Relaxed point defects in SmErO3 (Pnma)

Each is one defect in a periodic cell, named by the atoms that it adds and removes. Nearby atoms may have rearranged, and its site needn't be the most stable one. Unless it was free, the lattice is the bulk crystal's, which may come from another functional.

One interstitial Er atom (Er17O48Sm16, charge +2, atomic moments summing to 0.7 μB), loosely relaxed in r2SCAN:
81
Lattice="0 0 11.3869 -5.9619 -8.3566 5.6935 5.9619 -8.3566 5.6935" pbc="T T T"
Sm -0.202 -2.278 2.981
O 1.037 -4.071 3.669
O -1.805 -3.351 4.792
O -0.32 -6.334 4.896
O 0.726 -1.936 5.37
Er 0.145 -4.405 5.645
Sm -2.608 -6.393 5.71
Sm 3.315 -6.196 5.719
Er -1.201 -1.836 6.321
O -3.896 -7.983 6.568
O 1.983 -4.559 6.735
O 1.776 -7.607 6.838
O 4.62 -7.305 7.327
O -1.18 -5.074 7.326
O -1.076 -8.06 7.593
O -2.683 -10.561 7.805
O 3.49 -10.317 7.874
Er 3.095 -8.23 8.49
Sm 0.305 -6.475 8.464
Er -2.903 -4.304 8.493
Er 2.967 -12.441 8.64
Sm -0.441 -10.267 8.599
Er -3.08 -8.37 8.55
Er 2.983 -4.192 8.716
O -5.25 -8.501 8.916
Sm -0.327 -2.008 9.238
O -3.425 -6.361 9.439
O 2.531 -6.22 9.414
O 1.139 -11.678 9.642
O 1.056 -8.771 9.597
O 1.332 -3.373 9.844
O -1.875 -12.264 10.292
O -1.968 -9.11 10.311
O -1.785 -3.652 10.324
O 4.066 -8.755 10.481
O -0.385 -14.68 10.642
O -0.451 -6.249 10.589
Er -5.546 -8.022 10.98
Sm 2.12 -10.184 11.052
Er 0.047 -12.641 11.301
Er -0.248 -8.274 11.416
Er 0.145 -4.249 11.443
Sm -3.025 -10.772 11.502
Sm 3.328 -6.577 11.535
Er -0.004 -16.663 11.644
Sm -2.611 -5.985 11.573
O 0.112 -10.452 12.032
O 0.393 -2.108 12.134
O 1.763 -8.092 12.44
O 1.792 -13.326 12.483
O -4.153 -7.457 12.482
O 1.821 -5.11 12.466
O 4.95 -8.251 13.071
O -1.281 -7.483 13.085
O -1.093 -12.79 13.201
O -1.125 -4.619 13.216
O 3.26 -10.59 13.438
O -2.605 -10.347 13.637
Sm 0.318 -14.38 14.118
Sm 0.367 -6.195 14.116
Er 3.038 -4.322 14.122
Er -2.955 -8.271 14.2
Sm -0.309 -10.66 14.313
Er 2.892 -8.527 14.325
O 2.641 -6.462 14.93
O -3.457 -6.12 14.996
O 1.103 -12.205 15.237
O -4.875 -8.702 15.339
O 1.209 -9.249 15.417
O -1.718 -11.7 16.013
O -1.869 -8.661 16.035
O 4.132 -9.009 16.116
O -0.498 -14.518 16.229
Sm -3.271 -10.22 16.978
Er -0.043 -12.54 17.145
Sm 2.658 -10.6 17.109
Er 0.059 -8.417 17.064
O 0.38 -10.454 17.91
O 1.995 -12.741 18.091
O -1.17 -13.505 18.77
Sm 0.255 -14.97 19.896
